Relaxed structures from a DFT study of Ru(acac)3 adsorbed on Mo(110), with half a layer of O in threefold hollows (2×1)

They can include metastable forms and reference structures, such as a clean host or a free molecule. Learned potentials proposed many of the starting structures, and made any amorphous part.

A slab (C15H21Mo104O19Ru, net moment 1 μB), relaxed in r2SCAN+rVV10 with the first 52 atoms held:
160
Lattice="13.7045 0 0 -5.4097 13.2607 0 0 0 32" pbc="T T F"
Mo 2.164 0.51 5
Mo 9.016 0.51 5
Mo -0.361 1.53 5
Mo 6.492 1.53 5
Mo 3.967 2.55 5
Mo 10.819 2.55 5
Mo 1.443 3.57 5
Mo 8.295 3.57 5
Mo -1.082 4.59 5
Mo 5.77 4.59 5
Mo 3.246 5.61 5
Mo 10.098 5.61 5
Mo 0.721 6.63 5
Mo 7.574 6.63 5
Mo -1.803 7.65 5
Mo 5.049 7.65 5
Mo 2.525 8.671 5
Mo 9.377 8.671 5
Mo 0 9.691 5
Mo 6.852 9.691 5
Mo -2.525 10.711 5
Mo 4.328 10.711 5
Mo 1.803 11.731 5
Mo 8.655 11.731 5
Mo -0.721 12.751 5
Mo 6.131 12.751 5
Mo 0 0 7.223
Mo 6.852 0 7.223
Mo 4.328 1.02 7.223
Mo 11.18 1.02 7.223
Mo 1.803 2.04 7.223
Mo 8.655 2.04 7.223
Mo -0.721 3.06 7.223
Mo 6.131 3.06 7.223
Mo 3.606 4.08 7.223
Mo 10.459 4.08 7.223
Mo 1.082 5.1 7.223
Mo 7.934 5.1 7.223
Mo -1.443 6.12 7.223
Mo 5.41 6.12 7.223
Mo 2.885 7.14 7.223
Mo 9.737 7.14 7.223
Mo 0.361 8.161 7.223
Mo 7.213 8.161 7.223
Mo -2.164 9.181 7.223
Mo 4.688 9.181 7.223
Mo 2.164 10.201 7.223
Mo 9.016 10.201 7.223
Mo -0.361 11.221 7.223
Mo 6.492 11.221 7.223
Mo -2.885 12.241 7.223
Mo 3.967 12.241 7.223
Mo 10.845 2.548 9.434
Mo 8.315 3.575 9.425
Mo 5.791 4.595 9.425
Mo 3.265 5.634 9.405
Mo 0.744 6.642 9.425
Mo -1.769 7.638 9.419
Mo 9.405 8.665 9.423
Mo 6.876 9.692 9.416
Mo 4.342 10.721 9.417
Mo 1.822 11.738 9.428
Mo 2.184 0.503 9.502
Mo 9.025 0.512 9.483
Mo -0.321 1.534 9.453
Mo 6.489 1.531 9.479
Mo 3.972 2.56 9.476
Mo 1.452 3.587 9.47
Mo -1.063 4.582 9.487
Mo 10.11 5.603 9.481
Mo 7.587 6.63 9.477
Mo 5.062 7.655 9.468
Mo 2.531 8.68 9.479
Mo 0.012 9.692 9.48
Mo -2.508 10.691 9.477
Mo 8.697 11.728 9.516
Mo 6.149 12.748 9.473
Mo -0.714 12.758 9.454
Mo 11.346 1.04 11.622
Mo 8.765 2.083 11.638
Mo 6.277 3.07 11.618
Mo 3.723 4.142 11.597
Mo 1.245 5.127 11.614
Mo -1.312 6.152 11.618
Mo 9.87 7.143 11.617
Mo 7.35 8.179 11.617
Mo 4.809 9.215 11.606
Mo 2.312 10.223 11.638
Mo -0.235 11.238 11.621
Mo 6.824 0.004 11.689
Mo 0.035 0.075 11.722
Mo 1.797 2.057 11.731
Mo -0.74 3.096 11.701
Mo 10.415 4.074 11.697
Mo 7.896 5.102 11.691
Mo 5.385 6.142 11.668
Mo 2.843 7.143 11.684
Mo 0.327 8.161 11.698
Mo -2.197 9.176 11.662
Mo 8.98 10.185 11.682
Mo 6.441 11.22 11.662
Mo 3.927 12.25 11.688
Mo 4.295 0.978 11.805
Mo -2.744 12.237 11.827
O 8.491 0.471 12.812
O 5.99 1.475 12.832
O 3.47 2.632 12.788
O -1.64 4.543 12.802
O 9.553 5.546 12.818
O 7.033 6.574 12.811
O 4.503 7.606 12.79
O 1.985 8.618 12.815
O -0.548 9.625 12.805
O 8.028 11.589 12.806
O 5.569 12.69 12.81
O 0.895 3.551 12.934
O -3.103 10.457 12.884
O 1.122 0.769 13.332
C -3.451 12.99 13.782
C 3.366 0.161 13.961
H -1.394 12.616 14.309
H -1.925 6.941 14.505
H 5.31 5.375 14.736
C 3.511 1.316 14.849
O 2.807 4.725 14.782
H 8.648 11.954 14.807
H 10.92 1.236 14.869
Ru 1.177 3.56 15.007
O 0.11 5.197 15.041
H 4.434 6.87 14.953
C -4.027 12.255 14.964
H 5.191 2.558 15.147
O 2.546 2.038 15.164
O -0.44 2.406 15.162
H -3.427 11.37 15.176
H 5.576 0.838 15.297
C 4.826 1.594 15.512
C -1.099 5.254 15.485
C 4.703 5.937 15.453
C -1.66 6.639 15.528
C 12.141 2.818 15.607
C 11.119 1.744 15.818
C 11.815 4.162 15.832
C 3.471 5.158 15.788
H -3.987 12.932 15.826
H -0.908 7.343 15.883
H -2.56 6.696 16.136
H 10.185 2.137 16.213
H 10.81 4.376 16.168
H 5.301 6.158 16.334
H 11.521 0.988 16.496
H 4.661 1.687 16.587
O 1.2 3.58 16.99
C 3.144 4.955 17.135
C 2.068 4.234 17.66
H 3.806 5.414 17.856
C 1.87 4.163 19.146
H 0.881 4.552 19.395
H 1.893 3.12 19.465
H 2.626 4.725 19.689

A slab (C15H21Mo104O19Ru, net moment 0.8 μB), relaxed in r2SCAN+rVV10 with the first 52 atoms held:
160
Lattice="13.7045 0 0 -5.4097 13.2607 0 0 0 32" pbc="T T F"
Mo 2.164 0.51 5
Mo 9.016 0.51 5
Mo -0.361 1.53 5
Mo 6.492 1.53 5
Mo 3.967 2.55 5
Mo 10.819 2.55 5
Mo 1.443 3.57 5
Mo 8.295 3.57 5
Mo -1.082 4.59 5
Mo 5.77 4.59 5
Mo 3.246 5.61 5
Mo 10.098 5.61 5
Mo 0.721 6.63 5
Mo 7.574 6.63 5
Mo -1.803 7.65 5
Mo 5.049 7.65 5
Mo 2.525 8.671 5
Mo 9.377 8.671 5
Mo 0 9.691 5
Mo 6.852 9.691 5
Mo -2.525 10.711 5
Mo 4.328 10.711 5
Mo 1.803 11.731 5
Mo 8.655 11.731 5
Mo -0.721 12.751 5
Mo 6.131 12.751 5
Mo 0 0 7.223
Mo 6.852 0 7.223
Mo 4.328 1.02 7.223
Mo 11.18 1.02 7.223
Mo 1.803 2.04 7.223
Mo 8.655 2.04 7.223
Mo -0.721 3.06 7.223
Mo 6.131 3.06 7.223
Mo 3.606 4.08 7.223
Mo 10.459 4.08 7.223
Mo 1.082 5.1 7.223
Mo 7.934 5.1 7.223
Mo -1.443 6.12 7.223
Mo 5.41 6.12 7.223
Mo 2.885 7.14 7.223
Mo 9.737 7.14 7.223
Mo 0.361 8.161 7.223
Mo 7.213 8.161 7.223
Mo -2.164 9.181 7.223
Mo 4.688 9.181 7.223
Mo 2.164 10.201 7.223
Mo 9.016 10.201 7.223
Mo -0.361 11.221 7.223
Mo 6.492 11.221 7.223
Mo -2.885 12.241 7.223
Mo 3.967 12.241 7.223
Mo 2.194 0.506 9.423
Mo -0.335 1.527 9.427
Mo 10.844 2.556 9.432
Mo 8.314 3.579 9.419
Mo 5.788 4.594 9.429
Mo 3.263 5.61 9.428
Mo 9.404 8.672 9.432
Mo 6.878 9.697 9.427
Mo 4.356 10.719 9.425
Mo 1.825 11.74 9.424
Mo -0.696 12.754 9.43
Mo 9.031 0.515 9.48
Mo 6.501 1.533 9.481
Mo 3.978 2.548 9.483
Mo 1.46 3.559 9.477
Mo -1.061 4.591 9.533
Mo 10.127 5.61 9.492
Mo 0.731 6.621 9.455
Mo 7.583 6.633 9.481
Mo -1.776 7.643 9.451
Mo 5.061 7.652 9.476
Mo 2.534 8.671 9.469
Mo 0.005 9.694 9.477
Mo -2.509 10.708 9.484
Mo 8.672 11.728 9.482
Mo 6.148 12.757 9.484
Mo 0.141 0.018 11.623
Mo 11.32 1.037 11.643
Mo 8.787 2.073 11.616
Mo 6.269 3.089 11.623
Mo 3.713 4.125 11.631
Mo 9.892 7.168 11.627
Mo 7.342 8.196 11.637
Mo 4.842 9.22 11.626
Mo 2.307 10.25 11.605
Mo -0.218 11.242 11.632
Mo -2.744 12.265 11.634
Mo 6.815 0.01 11.69
Mo 4.29 1.027 11.697
Mo 1.772 2.045 11.682
Mo -0.741 3.05 11.676
Mo 10.405 4.064 11.699
Mo 7.895 5.114 11.675
Mo 1.242 5.176 11.691
Mo 5.377 6.127 11.691
Mo 2.895 7.177 11.653
Mo 0.344 8.181 11.681
Mo -2.186 9.195 11.703
Mo 8.983 10.201 11.698
Mo 6.462 11.223 11.689
Mo 3.933 12.253 11.688
Mo -1.352 6.163 11.765
O 8.473 0.459 12.811
O 5.944 1.479 12.816
O 3.426 2.511 12.815
O 0.896 3.46 12.806
O 9.53 5.573 12.786
O 7.036 6.583 12.81
O 4.516 7.605 12.816
O 1.998 8.65 12.775
O -0.545 9.646 12.835
O -3.069 10.657 12.825
O 8.118 11.674 12.816
O 5.586 12.678 12.819
O -1.705 4.397 12.932
O 0.172 6.318 13.365
H 2.451 6.075 14.422
H 7.362 3.793 14.503
H 7.718 2.068 14.56
O 9.931 3.644 14.638
C 0.445 6.788 14.578
H 2.317 7.794 14.774
H 6.675 12.793 14.765
O 12.04 2.041 14.852
H 2.843 3.784 15.016
Ru 11.881 4.01 14.966
C 1.88 6.817 14.983
H -3.124 8.752 15.019
C 7.733 2.99 15.147
O -2.403 5.973 15.094
O 0.157 4.215 15.326
C 13.002 1.359 15.374
C -1.894 7.082 15.416
C -0.505 7.343 15.397
C 9.133 3.295 15.575
H 8.215 12.576 15.638
C 7.304 13.167 15.57
C 0.904 3.243 15.672
C 0.519 1.895 15.759
C -2.84 8.142 15.885
H 7.06 2.871 15.994
C 2.334 3.583 15.963
H 1.966 6.61 16.048
H 1.266 1.197 16.113
H -0.134 8.033 16.147
H 9.962 7.698 16.303
H 2.85 2.757 16.449
H 6.742 13.058 16.505
H 2.399 4.475 16.584
H -2.363 8.811 16.6
C 9.461 3.18 16.933
O 11.76 3.803 16.933
C 10.696 3.426 17.533
H 8.658 2.881 17.591
C 10.855 3.271 19.017
H 11.659 2.562 19.222
H 9.94 2.929 19.494
H 11.154 4.227 19.452

A slab (C15H21Mo104O19Ru, net moment 1 μB), relaxed in r2SCAN+rVV10 with the first 52 atoms held:
160
Lattice="13.7045 0 0 -5.4097 13.2607 0 0 0 32" pbc="T T F"
Mo 2.164 0.51 5
Mo 9.016 0.51 5
Mo -0.361 1.53 5
Mo 6.492 1.53 5
Mo 3.967 2.55 5
Mo 10.819 2.55 5
Mo 1.443 3.57 5
Mo 8.295 3.57 5
Mo -1.082 4.59 5
Mo 5.77 4.59 5
Mo 3.246 5.61 5
Mo 10.098 5.61 5
Mo 0.721 6.63 5
Mo 7.574 6.63 5
Mo -1.803 7.65 5
Mo 5.049 7.65 5
Mo 2.525 8.671 5
Mo 9.377 8.671 5
Mo 0 9.691 5
Mo 6.852 9.691 5
Mo -2.525 10.711 5
Mo 4.328 10.711 5
Mo 1.803 11.731 5
Mo 8.655 11.731 5
Mo -0.721 12.751 5
Mo 6.131 12.751 5
Mo 0 0 7.223
Mo 6.852 0 7.223
Mo 4.328 1.02 7.223
Mo 11.18 1.02 7.223
Mo 1.803 2.04 7.223
Mo 8.655 2.04 7.223
Mo -0.721 3.06 7.223
Mo 6.131 3.06 7.223
Mo 3.606 4.08 7.223
Mo 10.459 4.08 7.223
Mo 1.082 5.1 7.223
Mo 7.934 5.1 7.223
Mo -1.443 6.12 7.223
Mo 5.41 6.12 7.223
Mo 2.885 7.14 7.223
Mo 9.737 7.14 7.223
Mo 0.361 8.161 7.223
Mo 7.213 8.161 7.223
Mo -2.164 9.181 7.223
Mo 4.688 9.181 7.223
Mo 2.164 10.201 7.223
Mo 9.016 10.201 7.223
Mo -0.361 11.221 7.223
Mo 6.492 11.221 7.223
Mo -2.885 12.241 7.223
Mo 3.967 12.241 7.223
Mo 10.845 2.548 9.434
Mo 8.315 3.575 9.425
Mo 5.791 4.595 9.425
Mo 3.265 5.634 9.406
Mo 0.744 6.642 9.425
Mo -1.769 7.638 9.419
Mo 9.405 8.665 9.423
Mo 6.876 9.692 9.416
Mo 4.342 10.72 9.417
Mo 1.822 11.738 9.428
Mo 2.184 0.502 9.502
Mo 9.025 0.512 9.483
Mo -0.321 1.534 9.453
Mo 6.489 1.531 9.479
Mo 3.973 2.56 9.476
Mo 1.452 3.587 9.47
Mo -1.063 4.582 9.488
Mo 10.11 5.603 9.481
Mo 7.587 6.63 9.477
Mo 5.062 7.655 9.468
Mo 2.531 8.68 9.479
Mo 0.012 9.691 9.48
Mo -2.508 10.691 9.477
Mo 8.697 11.728 9.515
Mo 6.149 12.748 9.473
Mo -0.714 12.758 9.454
Mo 11.347 1.04 11.622
Mo 8.765 2.083 11.638
Mo 6.278 3.069 11.617
Mo 3.723 4.141 11.597
Mo 1.245 5.126 11.615
Mo -1.312 6.151 11.618
Mo 9.871 7.143 11.617
Mo 7.35 8.179 11.617
Mo 4.809 9.214 11.606
Mo 2.312 10.223 11.638
Mo -0.234 11.238 11.621
Mo 6.825 0.003 11.688
Mo 0.035 0.075 11.722
Mo 1.797 2.056 11.731
Mo -0.74 3.096 11.702
Mo 10.415 4.074 11.697
Mo 7.896 5.102 11.692
Mo 5.385 6.141 11.668
Mo 2.843 7.142 11.684
Mo 0.327 8.161 11.698
Mo -2.197 9.175 11.662
Mo 8.98 10.184 11.682
Mo 6.441 11.219 11.662
Mo 3.928 12.25 11.688
Mo 4.296 0.977 11.803
Mo -2.744 12.236 11.826
O 8.492 0.471 12.812
O 5.99 1.474 12.831
O 3.471 2.63 12.787
O -1.639 4.543 12.802
O 9.553 5.546 12.819
O 7.033 6.574 12.811
O 4.503 7.604 12.792
O 1.986 8.618 12.815
O -0.547 9.625 12.805
O 8.027 11.588 12.806
O 5.569 12.69 12.811
O 0.895 3.549 12.934
O -3.103 10.457 12.883
O 1.123 0.769 13.332
C -3.453 12.988 13.781
C 3.366 0.153 13.958
H -1.397 12.605 14.305
H -1.94 6.923 14.518
H 5.328 5.334 14.735
C 3.515 1.308 14.847
O 2.811 4.715 14.782
H 8.64 11.966 14.809
H 10.975 1.175 14.891
H 4.457 6.833 14.943
Ru 1.181 3.551 15.008
O 0.112 5.186 15.049
C -4.03 12.254 14.962
H 5.207 2.537 15.129
O 2.551 2.03 15.162
O -0.435 2.395 15.163
H -3.44 11.36 15.166
H 5.575 0.817 15.307
C 4.723 5.902 15.449
C 4.831 1.583 15.509
C -1.096 5.241 15.493
C -1.658 6.625 15.537
C 12.146 2.804 15.609
C 11.127 1.728 15.823
C 11.818 4.148 15.836
C 3.489 5.129 15.787
H -3.978 12.925 15.828
H -0.903 7.332 15.879
H 10.173 2.126 16.162
H 10.813 4.361 16.173
H -2.55 6.684 16.159
H 5.322 6.126 16.329
H 11.508 1.01 16.552
H 4.664 1.694 16.582
O 1.21 3.561 16.991
C 3.174 4.909 17.135
C 2.094 4.195 17.66
H 3.848 5.35 17.855
C 1.909 4.107 19.147
H 0.936 4.525 19.413
H 1.9 3.059 19.45
H 2.689 4.636 19.69

A slab (C15H21Mo104O19Ru, net moment 1.2 μB), relaxed in r2SCAN+rVV10 with the first 52 atoms held:
160
Lattice="13.7045 0 0 -5.4097 13.2607 0 0 0 32" pbc="T T F"
Mo 2.164 0.51 5
Mo 9.016 0.51 5
Mo -0.361 1.53 5
Mo 6.492 1.53 5
Mo 3.967 2.55 5
Mo 10.819 2.55 5
Mo 1.443 3.57 5
Mo 8.295 3.57 5
Mo -1.082 4.59 5
Mo 5.77 4.59 5
Mo 3.246 5.61 5
Mo 10.098 5.61 5
Mo 0.721 6.63 5
Mo 7.574 6.63 5
Mo -1.803 7.65 5
Mo 5.049 7.65 5
Mo 2.525 8.671 5
Mo 9.377 8.671 5
Mo 0 9.691 5
Mo 6.852 9.691 5
Mo -2.525 10.711 5
Mo 4.328 10.711 5
Mo 1.803 11.731 5
Mo 8.655 11.731 5
Mo -0.721 12.751 5
Mo 6.131 12.751 5
Mo 0 0 7.223
Mo 6.852 0 7.223
Mo 4.328 1.02 7.223
Mo 11.18 1.02 7.223
Mo 1.803 2.04 7.223
Mo 8.655 2.04 7.223
Mo -0.721 3.06 7.223
Mo 6.131 3.06 7.223
Mo 3.606 4.08 7.223
Mo 10.459 4.08 7.223
Mo 1.082 5.1 7.223
Mo 7.934 5.1 7.223
Mo -1.443 6.12 7.223
Mo 5.41 6.12 7.223
Mo 2.885 7.14 7.223
Mo 9.737 7.14 7.223
Mo 0.361 8.161 7.223
Mo 7.213 8.161 7.223
Mo -2.164 9.181 7.223
Mo 4.688 9.181 7.223
Mo 2.164 10.201 7.223
Mo 9.016 10.201 7.223
Mo -0.361 11.221 7.223
Mo 6.492 11.221 7.223
Mo -2.885 12.241 7.223
Mo 3.967 12.241 7.223
Mo 2.188 0.515 9.431
Mo -0.337 1.536 9.432
Mo 10.844 2.554 9.434
Mo 8.319 3.575 9.431
Mo 5.795 4.595 9.429
Mo 3.266 5.614 9.433
Mo 0.744 6.634 9.434
Mo -1.78 7.654 9.432
Mo 9.4 8.674 9.433
Mo 6.877 9.693 9.43
Mo 4.351 10.714 9.431
Mo 1.826 11.736 9.43
Mo -0.698 12.756 9.431
Mo 9.028 0.51 9.485
Mo 6.504 1.53 9.485
Mo 3.979 2.55 9.483
Mo 1.454 3.571 9.49
Mo -1.067 4.59 9.489
Mo 10.111 5.61 9.486
Mo 7.587 6.63 9.485
Mo 5.06 7.65 9.484
Mo 2.536 8.67 9.484
Mo 0.012 9.69 9.482
Mo -2.513 10.711 9.484
Mo 8.668 11.73 9.484
Mo 6.144 12.751 9.482
Mo 0.134 0.024 11.629
Mo 11.315 1.049 11.634
Mo 8.79 2.068 11.634
Mo 6.267 3.086 11.631
Mo 3.743 4.107 11.624
Mo -1.306 6.148 11.635
Mo 9.872 7.167 11.636
Mo 7.347 8.186 11.635
Mo 4.825 9.205 11.632
Mo 2.298 10.233 11.63
Mo -0.226 11.252 11.63
Mo -2.75 12.266 11.634
Mo 6.818 0.007 11.699
Mo 4.293 1.023 11.696
Mo 1.765 2.043 11.702
Mo -0.752 3.068 11.697
Mo 10.423 4.086 11.698
Mo 1.216 5.134 11.654
Mo 7.899 5.105 11.699
Mo 5.376 6.126 11.69
Mo 2.85 7.146 11.696
Mo 0.327 8.169 11.691
Mo -2.2 9.186 11.697
Mo 8.98 10.204 11.699
Mo 6.456 11.219 11.691
Mo 3.928 12.243 11.693
O 8.48 0.458 12.818
O 5.952 1.481 12.816
O 3.426 2.491 12.809
O 0.908 3.514 12.816
O -1.623 4.534 12.817
O 9.559 5.557 12.816
O 7.031 6.574 12.817
O 4.504 7.591 12.82
O 1.987 8.625 12.815
O -0.541 9.645 12.81
O -3.064 10.657 12.815
O 8.113 11.679 12.814
O 5.584 12.673 12.805
H 11.365 1.924 14.2
H 4.46 5.617 14.633
H 4.27 3.831 14.674
H -0.888 7.464 14.705
H 12.353 0.58 14.786
H 0.674 8.315 14.803
H 2.518 6.888 14.853
C 11.58 1.293 15.077
C 4.103 4.767 15.212
H 10.671 0.757 15.338
C 1.969 6.086 15.331
C -0.006 7.649 15.327
C 2.655 4.892 15.573
C 0.632 6.345 15.686
O -0.509 2.753 15.909
O 2.155 3.848 16.122
H 4.684 4.708 16.137
C 12.088 2.185 16.163
H -0.367 8.132 16.238
O -0.124 5.541 16.317
Ru 0.499 3.881 17.222
C 11.316 2.364 17.323
H 10.384 1.82 17.374
O 1.087 2.19 18.085
C 11.601 3.236 18.367
O -1.052 3.965 18.468
O 1.484 5.05 18.503
H 2.707 0.217 18.685
C 1.899 2.144 19.071
H 9.781 2.731 19.41
C 2.224 4.599 19.44
C 2.246 0.755 19.516
C 10.623 3.414 19.489
H 10.254 4.442 19.481
H 3.447 6.33 19.633
C 2.452 3.248 19.728
H 1.331 0.218 19.773
C 2.873 5.661 20.277
H 2.921 0.751 20.369
H 11.132 3.264 20.442
H 3.117 3.035 20.554
H 2.099 6.264 20.754
H 3.525 5.244 21.041

A slab (C15H21Mo104O19Ru, net moment 0.6 μB), relaxed in rev-vdW-DF2 with the first 52 atoms held:
160
Lattice="13.7223 0 0 -5.4167 13.278 0 0 0 32.0416" pbc="T T F"
Mo 2.167 0.511 5.007
Mo 9.028 0.511 5.007
Mo -0.361 1.532 5.007
Mo 6.5 1.532 5.007
Mo 3.972 2.553 5.007
Mo 10.833 2.553 5.007
Mo 1.445 3.575 5.007
Mo 8.306 3.575 5.007
Mo -1.083 4.596 5.007
Mo 5.778 4.596 5.007
Mo 3.25 5.617 5.007
Mo 10.111 5.617 5.007
Mo 0.722 6.639 5.007
Mo 7.584 6.639 5.007
Mo -1.805 7.66 5.007
Mo 5.056 7.66 5.007
Mo 2.528 8.682 5.007
Mo 9.389 8.682 5.007
Mo 0 9.704 5.007
Mo 6.861 9.704 5.007
Mo -2.528 10.725 5.007
Mo 4.334 10.725 5.007
Mo 1.805 11.746 5.007
Mo 8.666 11.746 5.007
Mo -0.722 12.768 5.007
Mo 6.139 12.768 5.007
Mo 0 0 7.232
Mo 6.861 0 7.232
Mo 4.334 1.021 7.232
Mo 11.195 1.021 7.232
Mo 1.805 2.043 7.232
Mo 8.666 2.043 7.232
Mo -0.722 3.064 7.232
Mo 6.139 3.064 7.232
Mo 3.611 4.085 7.232
Mo 10.473 4.085 7.232
Mo 1.083 5.107 7.232
Mo 7.944 5.107 7.232
Mo -1.445 6.128 7.232
Mo 5.417 6.128 7.232
Mo 2.889 7.149 7.232
Mo 9.75 7.149 7.232
Mo 0.361 8.172 7.232
Mo 7.222 8.172 7.232
Mo -2.167 9.193 7.232
Mo 4.694 9.193 7.232
Mo 2.167 10.214 7.232
Mo 9.028 10.214 7.232
Mo -0.362 11.236 7.232
Mo 6.5 11.236 7.232
Mo -2.889 12.257 7.232
Mo 3.972 12.257 7.232
Mo 2.198 0.508 9.436
Mo -0.334 1.532 9.444
Mo 10.861 2.559 9.445
Mo 8.328 3.583 9.431
Mo 5.798 4.6 9.44
Mo 3.27 5.617 9.438
Mo 9.419 8.683 9.444
Mo 6.891 9.709 9.437
Mo 4.365 10.733 9.436
Mo 1.829 11.756 9.433
Mo -0.695 12.771 9.442
Mo 9.044 0.516 9.493
Mo 6.511 1.535 9.493
Mo 3.984 2.553 9.496
Mo 1.462 3.566 9.492
Mo -1.062 4.598 9.544
Mo 10.142 5.618 9.504
Mo 0.733 6.632 9.466
Mo 7.594 6.642 9.493
Mo -1.772 7.656 9.464
Mo 5.069 7.663 9.488
Mo 2.535 8.683 9.48
Mo 0.006 9.711 9.485
Mo -2.511 10.722 9.497
Mo 8.686 11.744 9.495
Mo 6.158 12.775 9.498
Mo 0.15 0.016 11.64
Mo 8.805 2.07 11.634
Mo 6.285 3.087 11.635
Mo 3.728 4.129 11.647
Mo 9.911 7.171 11.644
Mo 4.862 9.229 11.64
Mo 2.315 10.26 11.619
Mo -0.206 11.243 11.646
Mo 6.834 0.008 11.699
Mo 4.304 1.028 11.708
Mo 11.342 1.038 11.663
Mo 1.784 2.051 11.695
Mo -0.735 3.067 11.692
Mo 10.428 4.073 11.708
Mo 7.914 5.12 11.685
Mo 1.254 5.183 11.704
Mo 5.398 6.136 11.701
Mo 2.915 7.189 11.66
Mo 0.361 8.177 11.708
Mo 7.361 8.205 11.652
Mo -2.173 9.207 11.713
Mo 9.008 10.216 11.707
Mo 6.483 11.24 11.7
Mo -2.739 12.276 11.651
Mo 3.95 12.27 11.697
Mo -1.356 6.16 11.775
O 8.484 0.451 12.835
O 5.95 1.47 12.837
O 3.433 2.51 12.839
O 0.904 3.473 12.825
O 9.539 5.57 12.811
O 7.048 6.587 12.835
O 4.528 7.608 12.839
O 2.019 8.663 12.798
O 8.131 11.681 12.84
O 5.595 12.688 12.841
O -0.545 9.645 12.866
O -3.07 10.662 12.851
O -1.714 4.412 12.963
O 0.158 6.416 13.338
H 7.315 3.8 14.526
H 2.397 6.077 14.509
C 0.391 6.817 14.616
H 7.615 2.054 14.655
O 9.892 3.586 14.671
H 2.286 7.822 14.792
O 12.023 1.966 14.879
H 6.58 12.743 14.887
Ru 11.859 3.95 14.986
C 1.825 6.855 15.039
H 2.844 3.773 15.08
H -2.882 8.965 15.09
C 7.666 3.006 15.207
O 11.227 5.896 15.156
C 13.004 1.291 15.391
O 0.118 4.173 15.359
C -2.002 7.031 15.406
C -0.589 7.279 15.443
C 9.082 3.283 15.624
H 8.22 12.506 15.575
C 7.306 13.112 15.62
C 0.881 3.198 15.696
C 0.512 1.84 15.758
H 9.741 7.744 15.83
C -2.953 8.124 15.8
C 2.306 3.561 16.018
H 1.27 1.142 16.112
H 6.986 2.947 16.066
H 1.902 6.68 16.118
H -0.246 7.894 16.281
H 2.826 2.736 16.521
H 2.343 4.458 16.649
H 6.862 13.001 16.624
H -2.674 8.523 16.789
C 9.413 3.187 16.988
O 11.744 3.715 16.956
C 10.666 3.386 17.577
H 8.597 2.928 17.662
C 10.841 3.23 19.065
H 11.604 2.463 19.267
H 11.21 4.173 19.495
H 9.905 2.948 19.562
